Relaxed structures from a DFT study of a Ga vacancy near the interface of Al2O3 on GaN(0001)

They can include metastable forms and reference structures, such as a clean host or a free molecule. Learned potentials proposed many of the starting structures, and made any amorphous part.

A periodic cell (Al52Ga74H4N75O79, net moment 1 μB), relaxed in r2SCAN:
284
Lattice="11.4785 0 0 -0.4415 11.47 0 -0.3313 -0.3754 23.6772" pbc="T T T"
N 7.857 5.509 0.032
N 0.788 10.1 0.023
N 8.736 2.469 0.102
N 2.521 4.019 0.072
N 10.949 4.798 0.116
N 6.957 8.564 0.14
N 6.535 0.185 0.219
N 0.33 1.701 0.177
N 4.745 6.275 0.159
N 1.679 7.073 0.239
N 3.901 9.377 0.18
N 10.04 7.843 0.281
N 9.148 10.9 0.274
Ga 5.156 1.496 0.664
Ga 2.153 2.207 0.69
Ga 7.351 3.75 0.669
Ga 4.307 4.481 0.746
Ga 2.54 10.639 0.731
Ga 8.294 0.744 0.842
Ga 10.469 3.021 0.762
Ga 1.219 5.255 0.795
Ga 9.572 6.015 0.797
Ga 6.551 6.761 0.766
Ga 3.477 7.583 0.806
Ga 0.338 8.369 0.82
Ga 5.666 9.841 0.817
Ga 10.96 11.351 0.784
Ga 8.678 9.094 0.875
N 5.183 1.456 2.651
N 2.107 2.219 2.656
N 10.496 2.988 2.711
N 7.391 3.742 2.668
N 4.302 4.503 2.707
N 1.221 5.277 2.734
N 9.607 6.027 2.745
N 6.525 6.8 2.725
N 3.433 7.574 2.741
N 2.536 10.637 2.693
N 10.947 11.39 2.723
N 8.281 0.706 2.767
N 0.349 8.343 2.753
N 8.715 9.102 2.794
N 5.645 9.869 2.751
Ga 3.427 0.955 3.323
Ga 0.349 1.713 3.346
Ga 5.635 3.228 3.327
Ga 6.502 0.198 3.362
Ga 8.723 2.497 3.365
Ga 2.542 3.991 3.354
Ga 10.937 4.763 3.383
Ga 7.836 5.511 3.356
Ga 4.757 6.286 3.352
Ga 1.668 7.058 3.381
Ga 10.052 7.816 3.377
Ga 6.951 8.582 3.4
Ga 3.865 9.368 3.354
Ga 0.788 10.127 3.38
Ga 9.172 10.896 3.385
N 6.508 0.192 5.312
N 3.416 0.958 5.277
N 0.345 1.711 5.295
N 8.736 2.479 5.321
N 5.638 3.235 5.288
N 2.533 4 5.313
N 10.937 4.763 5.337
N 7.844 5.528 5.307
N 4.752 6.302 5.306
N 1.66 7.057 5.326
N 10.053 7.822 5.323
N 6.957 8.598 5.342
N 3.86 9.363 5.301
N 0.776 10.122 5.323
N 9.174 10.888 5.325
Ga 5.174 1.457 5.942
Ga 7.403 3.746 5.945
Ga 4.309 4.511 5.919
Ga 6.524 6.805 5.944
Ga 3.423 7.58 5.942
Ga 2.53 10.643 5.931
Ga 11.386 -0.072 5.988
Ga 8.285 0.686 5.957
Ga 2.096 2.214 5.962
Ga 10.508 2.971 5.975
Ga 1.219 5.28 5.983
Ga 9.607 6.041 5.962
Ga 0.339 8.35 5.965
Ga 8.739 9.104 5.964
Ga 5.621 9.879 5.953
N 2.706 10.7 7.832
N 11.306 0.009 7.878
N 8.272 0.674 7.91
N 5.163 1.468 7.891
N 2.09 2.223 7.927
N 10.513 2.976 7.937
N 7.408 3.747 7.895
N 4.307 4.522 7.865
N 9.594 6.035 7.914
N 6.533 6.82 7.89
N 3.423 7.578 7.897
N 0.298 8.161 7.872
N 8.748 9.098 7.917
N 5.619 9.884 7.904
N 1.215 5.276 7.959
Ga 6.495 0.21 8.545
Ga 8.735 2.454 8.526
Ga 5.63 3.246 8.496
Ga 2.566 3.992 8.538
Ga 7.834 5.533 8.549
Ga 4.764 6.307 8.484
Ga 6.97 8.622 8.508
Ga 3.845 9.352 8.549
Ga 3.398 0.963 8.592
Ga 0.352 1.664 8.614
Ga 10.898 4.768 8.571
Ga 1.687 7.077 8.592
Ga 10.042 7.813 8.594
Ga 9.208 10.879 8.562
N 5.622 3.262 10.423
N 4.771 6.33 10.409
N 6.985 8.668 10.443
N 6.47 0.255 10.497
N 3.385 0.932 10.544
N 8.729 2.458 10.469
N 2.595 3.977 10.504
N 7.803 5.535 10.514
N 10.056 7.753 10.546
N 3.842 9.379 10.487
N 9.197 10.892 10.516
N 0.338 1.653 10.62
N 10.868 4.755 10.551
N 1.691 7.03 10.571
N 0.793 9.998 10.943
Ga 7.383 3.723 11.042
Ga 1.218 5.211 11.003
Ga 5.634 9.925 11.049
Ga 10.461 2.941 11.127
Ga 4.371 4.564 11.064
Ga 6.505 6.872 11.064
Ga 3.481 7.59 11.098
Ga 8.768 9.117 11.093
Ga 8.262 0.679 11.163
Ga 5.139 1.534 11.165
Ga 2.113 2.22 11.211
Ga 2.575 10.63 11.246
Ga -0.119 -0.148 11.272
Ga 9.519 6.017 11.271
Ga 0.312 8.176 11.303
H 8.301 0.623 12.698
O 1.094 5.027 12.838
O 6.591 7.382 12.83
O 4.793 1.955 12.937
O 7.311 3.383 12.87
O 4.767 4.787 12.907
O 3.88 7.508 12.897
O 9.083 8.971 12.923
O 5.357 9.983 12.87
O 1.827 2.457 13.052
O 10.381 3.006 13.07
O 9.033 6.134 13.135
O -0.233 10.724 13.084
O 2.596 10.871 13.131
O 0.211 7.835 13.204
Al 5.598 3.324 13.737
Al 8.148 7.677 13.659
Al 0.491 3.588 13.788
Al 5.308 8.366 13.805
Al 8.718 2.909 13.877
Al 4.023 6.062 13.923
Al 4.209 10.872 13.935
Al 0.833 6.362 13.957
Al 10.573 9.201 14.083
Al 1.149 11.176 14.32
Al 2.826 2.43 14.542
O 8.633 1.338 14.745
O -0.304 5.225 14.828
O 2.425 6.196 14.767
O 6.97 8.618 14.85
Al 9.332 5.737 14.916
O 5.508 0.485 15.012
O 4.105 3.626 14.995
O 4.274 9.412 14.976
O 0.387 0.809 15.142
O 5.087 6.85 15.06
O 9.645 7.63 15.105
O 6.632 2.989 15.226
O 8.966 4.015 15.183
O 0.712 9.659 15.235
O 9.438 10.253 15.211
O 2.997 0.791 15.265
Al 10.122 0.512 15.364
O 1.337 3.168 15.365
Al 7.003 1.186 15.588
O 7.528 5.945 15.653
Al 7.956 9.645 15.94
Al 6.501 7.32 16.127
Al 7.454 4.225 16.29
Al 4.473 0.857 16.504
Al 2.413 6.501 16.514
O 7.241 11.1 16.548
Al 0.612 1.974 16.627
Al -0.168 5.057 16.63
Al 4.342 3.982 16.726
Al 4.067 9.164 16.664
O 10.314 1.434 16.842
O 2.575 8.229 16.838
O 0.738 6.488 16.898
Al 0.975 9.13 16.891
O 9.724 5.829 16.959
Al 9.619 7.615 17.022
O 7.967 8.278 17.083
O 6.134 1.447 17.205
O 3.81 2.392 17.289
O 5.323 8.057 17.347
O 5.919 4.54 17.371
O 3.228 5.23 17.419
O 10.768 8.911 17.431
O -0.038 3.547 17.509
O 3.964 10.762 17.453
O 8.495 3.825 17.773
Al 9.56 2.468 18.024
Al 7.139 0.377 18.073
O 1.491 1.393 18.103
O 1.553 9.872 18.474
Al 9.055 5.366 18.693
O 8.485 1.199 18.753
Al 3.31 2.342 18.982
O 9.694 7.234 18.997
Al 5.065 7.686 19.064
Al 10.259 9.311 19.115
Al 1.52 -0.006 19.203
Al 5.89 4.652 19.201
O 5.896 10.804 19.244
O 2.126 3.687 19.341
O 8.669 10.131 19.341
O -0.641 11.026 19.31
Al 0.302 3.474 19.386
O 10.703 4.969 19.444
Al 2.92 5.332 19.372
O 4.642 6.022 19.424
O 3.739 8.823 19.414
Al 4.08 10.665 19.354
O 10.555 2.202 19.507
O 1.669 6.655 19.454
O 3.388 0.62 19.592
Al 1.936 8.458 19.647
Al 9.85 0.508 19.674
O 4.808 3.286 19.672
O 7.532 5.221 19.703
Al -0.199 6.676 19.811
O 6.494 8.103 19.931
Al 7.103 9.697 19.859
O 0.109 8.513 20.073
O 1.573 -0.265 21.131
O 6.725 2.095 21.337
O 0.53 3.634 21.307
O 3.037 5.147 21.297
O 3.97 10.634 21.315
O 9.312 0.637 21.406
O 3.396 2.299 21.54
O 5.802 4.785 21.526
O 2.034 8.664 21.465
Al 5.236 2.952 21.557
O 8.957 3.867 21.574
Al 7.598 5.143 21.649
O 10.779 6.329 21.551
O 7.23 9.77 21.628
Al 3.158 0.47 21.671
O 8.016 6.932 21.719
O 4.822 7.654 21.734
O 10.015 9.273 21.727
Al 0.468 9.605 21.756
Al 8.341 2.143 21.892
Al 2.228 3.655 21.865
Al 10.601 4.53 21.913
Al 6.625 8.079 21.882
Al 4.472 5.908 21.975
Al 3.659 9.016 22.005
Al 9.623 7.536 22.134
Al 8.754 10.487 22.136
H -0.024 1.307 22.833
H 6.24 -0.22 22.875
H 1.345 6.722 22.896
N 3.088 0.524 23.641
N 5.255 2.878 23.641

A periodic cell (Al52Ga74H4N75O79, net moment 1 μB), relaxed in r2SCAN:
284
Lattice="11.4785 0 0 -0.4415 11.47 0 -0.3313 -0.3754 23.6772" pbc="T T T"
N 7.86 5.503 0.036
N 0.789 10.087 0.024
N 8.731 2.459 0.096
N 2.522 4.016 0.075
N 10.95 4.792 0.12
N 6.956 8.556 0.143
N 6.528 0.171 0.213
N 0.331 1.691 0.174
N 4.744 6.269 0.163
N 3.896 9.367 0.186
N 1.676 7.064 0.255
N 10.043 7.834 0.292
N 9.147 10.887 0.273
Ga 5.154 1.486 0.664
Ga 2.16 2.2 0.68
Ga 7.348 3.743 0.665
Ga 4.308 4.475 0.75
Ga 2.535 10.63 0.743
Ga 8.287 0.731 0.829
Ga 10.466 3.014 0.751
Ga 1.217 5.246 0.808
Ga 9.574 6.006 0.808
Ga 6.551 6.754 0.771
Ga 3.474 7.575 0.819
Ga 0.339 8.364 0.84
Ga 5.661 9.828 0.822
Ga 10.961 11.335 0.78
Ga 8.677 9.082 0.88
N 5.177 1.448 2.647
N 2.124 2.216 2.637
N 10.488 2.977 2.699
N 7.385 3.736 2.66
N 4.304 4.498 2.709
N 6.526 6.791 2.729
N 2.523 10.627 2.703
N 10.944 11.375 2.716
N 8.267 0.689 2.751
N 1.216 5.266 2.751
N 9.612 6.015 2.759
N 3.427 7.563 2.75
N 0.349 8.343 2.772
N 8.713 9.089 2.798
N 5.634 9.852 2.753
Ga 3.425 0.939 3.335
Ga 0.367 1.706 3.285
Ga 8.708 2.478 3.337
Ga 5.633 3.217 3.327
Ga 6.487 0.182 3.354
Ga 2.548 3.982 3.356
Ga 10.934 4.741 3.394
Ga 7.835 5.502 3.356
Ga 4.756 6.282 3.359
Ga 1.663 7.053 3.403
Ga 10.056 7.81 3.395
Ga 6.946 8.574 3.405
Ga 3.85 9.361 3.375
Ga 0.782 10.124 3.425
Ga 9.162 10.888 3.369
N 0.392 1.718 5.209
N 6.48 0.169 5.296
N 3.416 0.945 5.281
N 8.717 2.448 5.288
N 5.644 3.225 5.288
N 2.547 3.998 5.319
N 7.85 5.514 5.31
N 4.76 6.298 5.312
N 1.649 7.048 5.341
N 10.054 7.807 5.336
N 6.957 8.593 5.348
N 3.834 9.355 5.312
N 9.157 10.891 5.311
N 10.933 4.713 5.379
N 0.742 10.141 5.378
Ga 11.359 -0.006 5.912
Ga 8.238 0.662 5.941
Ga 5.167 1.445 5.944
Ga 2.116 2.208 5.948
Ga 10.509 2.883 5.89
Ga 7.412 3.731 5.931
Ga 4.325 4.508 5.921
Ga 6.533 6.799 5.946
Ga 1.227 5.268 5.986
Ga 9.612 6.027 5.958
Ga 3.417 7.573 5.952
Ga 8.745 9.1 5.952
Ga 5.596 9.859 5.963
Ga 2.52 10.642 6.039
Ga 0.336 8.345 6.056
N 10.933 0.618 7.745
N 10.488 2.226 7.764
N 8.138 0.618 7.892
N 5.181 1.484 7.888
N 2.176 2.227 7.926
N 7.463 3.722 7.888
N 4.354 4.528 7.871
N 9.588 6.006 7.916
N 6.57 6.811 7.895
N 3.433 7.566 7.903
N 0.314 8.207 7.928
N 8.787 9.137 7.912
N 5.612 9.835 7.909
N 2.605 10.683 7.909
N 1.259 5.228 7.969
Ga 6.42 0.16 8.543
Ga 8.677 2.342 8.517
Ga 5.664 3.234 8.49
Ga 4.785 6.324 8.485
Ga 6.988 8.626 8.501
Ga 3.791 9.388 8.53
Ga 9.108 10.946 8.549
Ga 3.456 0.891 8.577
Ga 2.635 3.986 8.558
Ga 7.844 5.508 8.56
Ga 1.68 7.144 8.578
Ga 10.103 7.865 8.585
Ga 11.002 5.056 8.671
Ga 0.608 1.665 8.791
N 5.662 3.254 10.419
N 4.803 6.327 10.412
N 7.018 8.664 10.44
N 6.491 0.237 10.501
N 8.764 2.441 10.453
N 2.643 3.965 10.528
N 7.829 5.521 10.522
N 3.865 9.369 10.492
N 9.236 10.894 10.494
N 3.423 0.929 10.557
N 10.908 4.744 10.555
N 1.716 7.017 10.578
N 10.076 7.737 10.55
N 0.409 1.647 10.701
N 0.818 9.993 10.927
Ga 7.414 3.709 11.043
Ga 1.286 5.208 11.029
Ga 5.647 9.905 11.048
Ga 10.485 2.923 11.129
Ga 4.424 4.564 11.068
Ga 6.532 6.873 11.063
Ga 3.507 7.588 11.094
Ga 8.795 9.111 11.083
Ga 8.277 0.66 11.163
Ga 5.176 1.522 11.164
Ga 2.6 10.622 11.234
Ga -0.093 -0.175 11.304
Ga 2.208 2.218 11.29
Ga 9.524 6.025 11.292
Ga 0.34 8.173 11.291
H 8.351 0.606 12.695
O 1.092 5.029 12.847
O 6.615 7.377 12.831
O 4.833 1.947 12.928
O 7.337 3.37 12.868
O 4.792 4.779 12.917
O 3.901 7.494 12.898
O 9.102 8.975 12.918
O 5.381 9.97 12.875
O 1.851 2.477 13.102
O 10.394 3.009 13.062
O 9.049 6.129 13.143
O -0.23 10.732 13.105
O 2.606 10.877 13.138
O 0.225 7.841 13.207
Al 5.613 3.314 13.739
Al 8.168 7.683 13.664
Al 0.49 3.601 13.811
Al 5.325 8.355 13.806
Al 8.731 2.901 13.884
Al 4.039 6.053 13.928
Al 4.226 10.856 13.929
Al 0.841 6.369 13.966
Al 10.589 9.205 14.086
Al 1.163 11.183 14.331
Al 2.813 2.446 14.61
O 8.64 1.327 14.743
O -0.297 5.219 14.827
O 2.437 6.189 14.768
Al 9.337 5.731 14.929
O 6.984 8.611 14.854
O 5.505 0.478 15.014
O 4.114 3.627 15.009
O 4.286 9.401 14.976
O 0.391 0.818 15.149
O 5.104 6.841 15.063
O 9.652 7.624 15.107
O 6.645 2.982 15.226
O 8.983 4.005 15.19
O 0.722 9.666 15.243
O 9.446 10.244 15.218
O 2.989 0.797 15.292
Al 10.127 0.503 15.37
O 1.322 3.185 15.404
Al 7.006 1.175 15.588
O 7.538 5.933 15.66
Al 7.964 9.637 15.949
Al 6.513 7.311 16.132
Al 7.463 4.215 16.299
Al 4.476 0.848 16.511
Al 2.421 6.492 16.517
Al 0.602 1.963 16.648
Al -0.159 5.036 16.632
O 7.245 11.094 16.55
Al 4.356 3.978 16.742
Al 4.074 9.154 16.664
O 2.578 8.223 16.837
O 10.31 1.412 16.857
O 0.749 6.464 16.899
Al 0.985 9.134 16.897
O 9.735 5.82 16.959
Al 9.63 7.606 17.027
O 7.977 8.268 17.087
O 6.137 1.44 17.205
O 3.813 2.388 17.295
O 5.33 8.049 17.348
O 5.931 4.532 17.381
O 3.239 5.226 17.424
O 10.779 8.901 17.434
O -0.062 3.53 17.526
O 3.969 10.752 17.454
O 8.502 3.818 17.78
Al 9.569 2.464 18.034
Al 7.142 0.372 18.076
O 1.491 1.387 18.115
O 1.56 9.868 18.48
Al 9.06 5.36 18.699
O 8.485 1.195 18.76
Al 3.31 2.336 18.99
O 9.7 7.227 18.997
Al 5.069 7.679 19.066
Al 10.263 9.302 19.118
Al 1.522 -0.014 19.213
Al 5.895 4.648 19.215
O 5.899 10.796 19.244
O 2.123 3.683 19.34
O 8.671 10.122 19.338
O -0.638 11.017 19.312
Al 0.301 3.467 19.402
Al 2.924 5.325 19.376
O 4.646 6.016 19.427
O 3.743 8.814 19.411
Al 4.083 10.655 19.357
O 10.558 2.191 19.521
O 10.705 4.963 19.454
O 1.673 6.648 19.456
O 3.393 0.612 19.594
Al 9.851 0.498 19.677
O 4.805 3.283 19.675
O 7.539 5.217 19.708
Al 1.942 8.45 19.651
Al -0.195 6.67 19.817
O 6.499 8.093 19.932
Al 7.105 9.688 19.86
O 0.114 8.506 20.075
O 1.576 -0.276 21.133
O 6.725 2.092 21.331
O 0.532 3.629 21.313
O 3.041 5.14 21.298
O 3.971 10.622 21.316
O 9.31 0.626 21.407
O 3.392 2.292 21.538
O 5.805 4.78 21.525
O 2.037 8.654 21.466
Al 5.235 2.946 21.561
O 8.96 3.861 21.577
O 10.783 6.324 21.557
O 7.231 9.761 21.628
Al 3.16 0.46 21.673
Al 7.603 5.138 21.655
O 8.021 6.926 21.724
O 4.824 7.649 21.736
O 10.017 9.263 21.727
Al 0.471 9.593 21.76
Al 8.34 2.135 21.887
Al 2.229 3.652 21.871
Al 10.603 4.526 21.918
Al 6.627 8.072 21.886
Al 4.473 5.903 21.98
Al 3.659 9.008 22.014
Al 9.627 7.529 22.145
Al 8.755 10.476 22.137
H -0.024 1.294 22.83
H 6.226 -0.238 22.869
H 1.337 6.714 22.912
N 3.088 0.511 23.637
N 5.252 2.871 23.637

A periodic cell (Al52Ga74H4N75O79, net moment 1 μB), relaxed in r2SCAN:
284
Lattice="11.4785 0 0 -0.4415 11.47 0 -0.3313 -0.3754 23.6772" pbc="T T T"
N 7.859 5.496 0.037
N 0.792 10.088 0.018
N 8.74 2.455 0.11
N 2.53 4.009 0.072
N 10.953 4.787 0.108
N 6.543 0.172 0.239
N 0.338 1.694 0.17
N 4.752 6.268 0.166
N 1.694 7.057 0.225
N 6.962 8.557 0.153
N 3.91 9.367 0.179
N 10.034 7.831 0.277
N 9.151 10.889 0.276
Ga 5.162 1.485 0.667
Ga 2.161 2.199 0.684
Ga 7.355 3.737 0.672
Ga 4.314 4.471 0.746
Ga 2.549 10.63 0.718
Ga 10.477 3.013 0.758
Ga 1.223 5.242 0.785
Ga 9.576 6 0.793
Ga 6.558 6.751 0.77
Ga 3.484 7.577 0.81
Ga 0.34 8.342 0.79
Ga 5.667 9.828 0.83
Ga 10.964 11.344 0.768
Ga 8.305 0.732 0.855
Ga 8.685 9.086 0.882
N 5.192 1.443 2.66
N 2.12 2.211 2.651
N 10.507 2.972 2.711
N 7.399 3.725 2.675
N 4.315 4.496 2.709
N 1.228 5.26 2.724
N 9.613 6.004 2.741
N 6.538 6.79 2.732
N 3.441 7.573 2.749
N 0.349 8.302 2.713
N 2.546 10.629 2.678
N 10.957 11.383 2.708
N 8.298 0.687 2.789
N 8.726 9.099 2.809
N 5.644 9.856 2.773
Ga 3.431 0.944 3.32
Ga 0.368 1.702 3.336
Ga 5.643 3.217 3.331
Ga 2.552 3.986 3.349
Ga 0.791 10.082 3.31
Ga 6.512 0.188 3.366
Ga 8.736 2.486 3.367
Ga 10.949 4.748 3.385
Ga 7.845 5.495 3.359
Ga 4.766 6.28 3.35
Ga 1.672 7.039 3.374
Ga 10.061 7.792 3.371
Ga 6.96 8.571 3.402
Ga 3.856 9.368 3.369
Ga 9.203 10.887 3.398
N 0.769 10.025 5.205
N 6.53 0.18 5.325
N 3.417 0.943 5.278
N 0.378 1.691 5.293
N 8.754 2.46 5.329
N 5.645 3.217 5.298
N 2.552 4.004 5.301
N 10.952 4.735 5.342
N 7.848 5.503 5.312
N 4.765 6.305 5.306
N 1.674 7.029 5.305
N 10.043 7.784 5.306
N 6.962 8.597 5.352
N 3.834 9.384 5.356
N 9.237 10.884 5.382
Ga 8.311 0.674 5.947
Ga 5.172 1.437 5.935
Ga 4.321 4.509 5.916
Ga 6.539 6.79 5.938
Ga 3.413 7.567 5.931
Ga 8.765 9.076 5.947
Ga 5.62 9.872 5.944
Ga 2.438 10.635 5.898
Ga -0.415 11.339 5.916
Ga 2.123 2.237 5.978
Ga 10.534 2.941 5.972
Ga 7.413 3.724 5.952
Ga 1.232 5.272 5.998
Ga 9.617 6.011 5.973
Ga 0.333 8.288 6.003
N 0.879 -0.023 7.719
N 1.768 11.121 7.706
N 8.303 0.647 7.914
N 5.127 1.412 7.892
N 2.157 2.378 7.934
N 10.559 2.873 7.94
N 7.418 3.695 7.904
N 4.351 4.533 7.862
N 9.591 5.972 7.919
N 6.552 6.803 7.888
N 3.412 7.564 7.888
N 0.299 8.216 7.859
N 8.765 9.065 7.904
N 5.602 9.882 7.906
N 1.228 5.28 7.964
Ga 5.628 3.219 8.501
Ga 4.787 6.288 8.493
Ga 6.984 8.574 8.517
Ga 6.473 0.209 8.568
Ga 3.336 1.02 8.61
Ga 8.768 2.439 8.553
Ga 2.602 4.084 8.572
Ga 10.929 4.731 8.568
Ga 7.85 5.497 8.562
Ga 1.604 7.129 8.577
Ga 10.136 7.769 8.581
Ga 3.985 9.184 8.635
Ga 0.491 1.697 8.652
Ga 8.98 10.77 8.668
N 5.637 3.255 10.423
N 4.79 6.339 10.413
N 7.007 8.674 10.441
N 6.502 0.254 10.503
N 3.402 0.931 10.545
N 8.752 2.443 10.487
N 2.62 3.997 10.535
N 10.884 4.729 10.546
N 7.814 5.524 10.522
N 10.078 7.731 10.541
N 3.864 9.387 10.491
N 9.243 10.887 10.518
N 0.373 1.638 10.627
N 1.698 7.028 10.564
N 0.819 9.993 10.715
Ga 1.224 5.23 11.011
Ga 10.496 2.92 11.142
Ga 7.399 3.714 11.053
Ga 4.393 4.567 11.081
Ga 6.524 6.866 11.081
Ga 3.464 7.575 11.109
Ga 8.814 9.08 11.103
Ga 5.659 9.931 11.077
Ga 8.293 0.677 11.192
Ga 5.146 1.526 11.169
Ga 2.142 2.232 11.24
Ga 0.359 8.277 11.249
Ga 2.482 10.612 11.215
Ga 9.546 6.011 11.272
Ga -0.434 11.239 11.291
H 8.335 0.545 12.717
O 1.086 5.052 12.843
O 6.605 7.4 12.834
O 4.818 1.951 12.933
O 7.327 3.363 12.874
O 4.793 4.792 12.918
O 3.892 7.505 12.895
O 9.078 8.988 12.93
O 5.353 9.987 12.879
O 1.834 2.484 13.075
O 10.394 3.009 13.08
O 9.032 6.13 13.132
O 2.58 10.889 13.127
O 0.204 7.872 13.205
O -0.307 10.802 13.167
Al 5.608 3.317 13.745
Al 8.165 7.684 13.677
Al 0.491 3.622 13.803
Al 5.311 8.37 13.816
Al 8.733 2.904 13.89
Al 4.022 6.061 13.931
Al 0.822 6.401 13.948
Al 4.185 10.881 13.934
Al 10.589 9.246 14.065
Al 1.135 11.187 14.319
Al 2.808 2.446 14.58
O 8.645 1.326 14.74
O -0.306 5.241 14.827
O 2.42 6.209 14.767
Al 9.327 5.734 14.915
O 6.968 8.621 14.863
O 5.515 0.477 15.01
O 4.107 3.635 14.999
O 4.262 9.413 14.973
O 5.089 6.853 15.061
O 9.616 7.616 15.11
O 0.42 0.823 15.207
O 6.641 2.982 15.23
O 8.975 4.011 15.195
O 0.725 9.672 15.248
O 9.443 10.243 15.246
O 3.014 0.804 15.271
Al 10.149 0.504 15.359
O 1.326 3.197 15.39
Al 7.012 1.173 15.588
O 7.523 5.934 15.661
Al 7.956 9.642 15.958
Al 6.502 7.316 16.134
Al 7.456 4.219 16.299
Al 4.48 0.857 16.5
Al 2.407 6.498 16.516
Al -0.169 5.048 16.627
O 7.234 11.095 16.558
Al 0.602 1.982 16.656
Al 4.343 3.984 16.733
Al 4.063 9.161 16.662
O 10.299 1.432 16.85
O 0.74 6.468 16.92
O 2.571 8.226 16.852
Al 0.978 9.142 16.897
O 9.725 5.822 16.974
Al 9.617 7.608 17.019
O 7.965 8.271 17.099
O 6.134 1.448 17.204
O 3.808 2.393 17.29
O 5.319 8.055 17.349
O 5.92 4.535 17.377
O 3.232 5.233 17.423
O 10.774 8.895 17.438
O -0.051 3.547 17.527
O 3.965 10.76 17.454
O 8.49 3.82 17.784
Al 9.55 2.461 18.036
Al 7.132 0.377 18.078
O 1.491 1.416 18.142
O 1.557 9.877 18.483
Al 9.056 5.362 18.703
O 8.475 1.193 18.768
Al 3.295 2.336 18.978
O 9.695 7.23 19.014
Al 5.066 7.681 19.064
Al 10.258 9.299 19.118
Al 1.518 -0.007 19.218
Al 5.889 4.645 19.205
O 5.894 10.799 19.248
O -0.642 11.019 19.311
Al 0.3 3.463 19.395
O 2.126 3.692 19.35
Al 2.921 5.332 19.375
O 4.644 6.017 19.432
O 3.742 8.818 19.422
O 8.669 10.124 19.351
Al 4.08 10.66 19.352
O 10.548 2.194 19.517
O 10.696 4.958 19.475
O 1.67 6.652 19.464
O 3.392 0.615 19.6
Al 1.939 8.455 19.648
Al 9.847 0.498 19.678
O 4.806 3.278 19.675
O 7.53 5.214 19.711
Al -0.196 6.671 19.817
O 6.493 8.097 19.935
Al 7.099 9.692 19.862
O 0.113 8.512 20.08
O 1.574 -0.269 21.137
O 6.724 2.082 21.346
O 0.533 3.616 21.314
O 3.037 5.145 21.304
O 3.975 10.628 21.319
O 9.312 0.627 21.413
O 3.4 2.293 21.546
O 5.8 4.772 21.534
O 2.038 8.66 21.467
Al 5.236 2.942 21.554
O 8.953 3.856 21.58
O 10.784 6.327 21.56
O 7.225 9.763 21.634
Al 3.165 0.464 21.667
Al 7.596 5.131 21.651
O 8.01 6.921 21.724
O 4.827 7.645 21.742
O 10.012 9.264 21.73
Al 0.469 9.595 21.751
Al 8.341 2.131 21.896
Al 2.232 3.649 21.862
Al 10.601 4.523 21.899
Al 6.625 8.071 21.887
Al 4.474 5.899 21.98
Al 3.665 9.009 22.002
Al 9.618 7.528 22.13
Al 8.751 10.477 22.136
H -0.014 1.307 22.826
H 6.252 -0.237 22.895
H 1.375 6.699 22.882
N 3.097 0.516 23.639
N 5.26 2.866 23.648
